Relaxed surfaces of Sc6Se5S (C2/m)

Miller indices refer to the conventional cell with roughly a = 6.7 Å, b = 11.6 Å, c = 6.7 Å, beta = 109.2°. A slab's termination, or an adsorbate's site, needn't be the most stable one. Unless it was free, the lattice is the bulk crystal's, which may come from another functional.

A (131) slab with H added as an adsorbate (HS3Sc18Se15), relaxed in r2SCAN with the first 23 atoms held:
37
Lattice="8.598 0 0 -3.4057 10.3018 0 0 0 20.8574" pbc="T T F"
Se 2.585 0.833 6.266
Se 7.744 2.546 6.297
Se 4.319 4.265 6.275
Se 0.906 5.995 6.271
Se 2.589 9.416 6.285
S 6.049 7.703 6.401
Sc 1.719 3.425 6.647
Sc -1.74 5.264 6.644
Sc 3.609 6.896 6.646
Sc -0.098 8.498 6.643
Sc 5.228 10.131 6.649
Sc 5.179 1.691 6.765
Sc 6.036 7.714 9.12
Se 0.063 -0.001 9.181
Sc 2.762 0.909 9.18
S 5.163 1.697 9.179
Sc 7.564 2.485 9.177
Se 1.664 3.395 9.176
Sc 4.34 4.097 9.179
Se 6.883 5.131 9.18
Se 3.46 6.848 9.179
Se 0.036 8.565 9.178
Sc 2.58 9.599 9.179
Sc 0.884 5.986 9.225
Sc 5.165 1.701 11.596
Sc 1.701 3.562 11.714
Sc -1.57 5.204 11.71
Sc 3.318 6.806 11.716
Sc 0.044 8.424 11.716
S 0.877 5.993 11.941
Se 2.615 0.857 12.004
Se -0.856 2.588 12.032
Se 6.017 7.671 12.034
Se 2.579 9.422 12.023
Sc -3.383 10.265 11.994
Se 4.336 4.282 12.059
H -3.393 10.277 13.811

A (131) slab with H added as an adsorbate (HS3Sc18Se15), relaxed in r2SCAN with the first 23 atoms held:
37
Lattice="8.598 0 0 -3.4057 10.3018 0 0 0 20.8574" pbc="T T F"
Se 2.585 0.833 6.266
Se 7.744 2.546 6.297
Se 4.319 4.265 6.275
Se 0.906 5.995 6.271
Se 2.589 9.416 6.285
S 6.049 7.703 6.401
Sc 1.719 3.425 6.647
Sc -1.74 5.264 6.644
Sc 3.609 6.896 6.646
Sc -0.098 8.498 6.643
Sc 5.228 10.131 6.649
Sc 5.179 1.691 6.765
Sc 6.036 7.714 9.12
Se 0.063 -0.001 9.181
Sc 2.762 0.909 9.18
S 5.163 1.697 9.179
Sc 7.564 2.485 9.177
Se 1.664 3.395 9.176
Sc 4.34 4.097 9.179
Se 6.883 5.131 9.18
Se 3.46 6.848 9.179
Se 0.036 8.565 9.178
Sc 2.58 9.599 9.179
Sc 0.879 5.973 9.118
Sc 5.136 1.784 11.584
Sc 1.703 3.44 11.695
Sc 6.888 5.136 11.699
S 0.733 5.772 11.715
Sc -3.309 10.27 11.704
Sc 3 6.865 11.881
Sc 0.28 8.26 11.888
Se 2.7 9.584 11.907
Se 2.647 0.81 12.071
Se 7.733 2.535 12.096
Se 4.239 4.346 12.09
Se -2.526 7.7 12.065
H 1.65 7.573 13.264

A (10-1) slab with H added as an adsorbate (HS3Sc18Se15), relaxed in r2SCAN with the first 23 atoms held:
37
Lattice="7.6993 0 0 0 11.5407 0 0 0 20.8172" pbc="T T F"
Se 5.77 5.77 6.241
Se 1.918 1.924 6.254
Se 5.769 1.958 6.276
Se 1.918 9.617 6.254
Se 5.769 9.582 6.276
S 1.904 5.77 6.396
Sc 3.869 0 6.632
Sc 0.083 3.942 6.627
Sc 3.743 3.981 6.636
Sc 0.083 7.599 6.627
Sc 3.743 7.559 6.636
Sc 7.669 0 6.748
Sc 1.985 5.77 9.119
Se 3.837 0 9.159
S 7.686 0 9.159
Sc 1.765 1.772 9.166
Sc 5.908 1.772 9.151
Se 3.837 3.747 9.159
Se 7.686 3.88 9.159
Se 7.686 7.66 9.159
Se 3.837 7.794 9.159
Sc 1.765 9.768 9.166
Sc 5.908 9.768 9.151
Sc 5.694 5.77 9.187
Sc 7.697 0.001 11.578
Sc 3.924 3.965 11.689
Sc 7.595 3.958 11.689
Sc 3.923 7.579 11.689
Sc 7.595 7.586 11.689
S 5.756 5.772 11.909
Sc 3.798 0.002 11.959
Se 5.776 1.948 12.005
Se 1.879 1.983 11.987
Se 1.879 9.561 11.987
Se 5.776 9.596 12.005
Se 1.912 5.772 12.072
H 3.822 0 13.773

A (10-1) slab with H added as an adsorbate (HS3Sc18Se15), relaxed in r2SCAN with the first 23 atoms held:
37
Lattice="7.6993 0 0 0 11.5407 0 0 0 20.8172" pbc="T T F"
Se 5.77 5.77 6.241
Se 1.918 1.924 6.254
Se 5.769 1.958 6.276
Se 1.918 9.617 6.254
Se 5.769 9.582 6.276
S 1.904 5.77 6.396
Sc 3.869 0 6.632
Sc 0.083 3.942 6.627
Sc 3.743 3.981 6.636
Sc 0.083 7.599 6.627
Sc 3.743 7.559 6.636
Sc 7.669 0 6.748
Sc 1.985 5.77 9.119
Se 3.837 0 9.159
S 7.686 0 9.159
Sc 1.765 1.772 9.166
Sc 5.908 1.772 9.151
Se 3.837 3.747 9.159
Se 7.686 3.88 9.159
Se 7.686 7.66 9.159
Se 3.837 7.794 9.159
Sc 1.765 9.768 9.166
Sc 5.908 9.768 9.151
Sc 5.712 5.77 9.052
Sc 7.68 0 11.574
Sc 3.786 0 11.689
Sc 7.615 3.828 11.663
S 5.96 5.77 11.657
Sc 7.615 7.712 11.663
Sc 3.956 4.244 11.849
Sc 3.956 7.296 11.849
Se 1.734 5.77 11.898
Se 1.908 1.948 12.038
Se 1.908 9.593 12.038
Se 5.707 1.94 12.058
Se 5.707 9.601 12.058
H 3.984 5.77 13.252
